Relaxed structures: TiNb2AlC2

Shear strain was applied to TiNb2AlC2 between [1-100] and [0001]. The strain is the decrease of the right angle between them, in hundredths of a radian. Indices refer to the conventional cell of the ordered crystal (P63/mmc). Only the atoms relaxed in the strained cells.

TiNb2AlC2 (P63/mmc), +1.12% shear strain between [1-100] and [0001], relaxed in r2SCAN (VASP):
{"group": "C2/m", "cell": {"a": 5.364, "b": 3.097, "c": 18.882, "beta": 90.64}, "sites": [["Al", "4i", 0.0002, 0, 0.25], ["C", "4i", 0.1663, 0.5, 0.9326], ["C", "4i", 0.167, 0.5, 0.5674], ["Nb", "4i", 0.1655, 0.5, 0.3687], ["Nb", "4i", 0.1678, 0.5, 0.1313], ["Ti", "2a", 0, 0, 0], ["Ti", "2c", 0, 0, 0.5]]}

TiNb2AlC2 (P63/mmc), +1.12% shear strain between [1-100] and [0001], relaxed in PBEsol (VASP):
{"group": "C2/m", "cell": {"a": 5.33, "b": 3.077, "c": 18.756, "beta": 90.64}, "sites": [["Al", "4i", 0.0002, 0, 0.25], ["C", "4i", 0.1662, 0.5, 0.9329], ["C", "4i", 0.1671, 0.5, 0.5671], ["Nb", "4i", 0.1652, 0.5, 0.3692], ["Nb", "4i", 0.1682, 0.5, 0.1308], ["Ti", "2a", 0, 0, 0], ["Ti", "2c", 0, 0, 0.5]]}

TiNb2AlC2 (P63/mmc), +2.25% shear strain between [1-100] and [0001], relaxed in r2SCAN (VASP):
{"group": "C2/m", "cell": {"a": 5.364, "b": 3.097, "c": 18.883, "beta": 91.29}, "sites": [["Al", "4i", 0.0007, 0, 0.25], ["C", "4i", 0.1659, 0.5, 0.9326], ["C", "4i", 0.1673, 0.5, 0.5674], ["Nb", "4i", 0.1644, 0.5, 0.3687], ["Nb", "4i", 0.1691, 0.5, 0.1313], ["Ti", "2a", 0, 0, 0], ["Ti", "2c", 0, 0, 0.5]]}

TiNb2AlC2 (P63/mmc), +2.25% shear strain between [1-100] and [0001], relaxed in PBEsol (VASP):
{"group": "C2/m", "cell": {"a": 5.331, "b": 3.077, "c": 18.757, "beta": 91.29}, "sites": [["Al", "4i", 0.0008, 0, 0.25], ["C", "4i", 0.1657, 0.5, 0.9329], ["C", "4i", 0.1675, 0.5, 0.5671], ["Nb", "4i", 0.1638, 0.5, 0.3692], ["Nb", "4i", 0.1698, 0.5, 0.1308], ["Ti", "2a", 0, 0, 0], ["Ti", "2c", 0, 0, 0.5]]}

TiNb2AlC2 (P63/mmc), +3.38% shear strain between [1-100] and [0001], relaxed in r2SCAN (VASP):
{"group": "C2/m", "cell": {"a": 5.364, "b": 3.097, "c": 18.884, "beta": 91.94}, "sites": [["Al", "4i", 0.0017, 0, 0.25], ["C", "4i", 0.1654, 0.5, 0.9326], ["C", "4i", 0.1675, 0.5, 0.5674], ["Nb", "4i", 0.1632, 0.5, 0.3687], ["Nb", "4i", 0.1705, 0.5, 0.1314], ["Ti", "2a", 0, 0, 0], ["Ti", "2c", 0, 0, 0.5]]}

TiNb2AlC2 (P63/mmc), +3.38% shear strain between [1-100] and [0001], relaxed in PBEsol (VASP):
{"group": "C2/m", "cell": {"a": 5.331, "b": 3.077, "c": 18.759, "beta": 91.94}, "sites": [["Al", "4i", 0.0019, 0, 0.25], ["C", "4i", 0.1651, 0.5, 0.9329], ["C", "4i", 0.1679, 0.5, 0.5671], ["Nb", "4i", 0.1623, 0.5, 0.3692], ["Nb", "4i", 0.1715, 0.5, 0.1308], ["Ti", "2a", 0, 0, 0], ["Ti", "2c", 0, 0, 0.5]]}
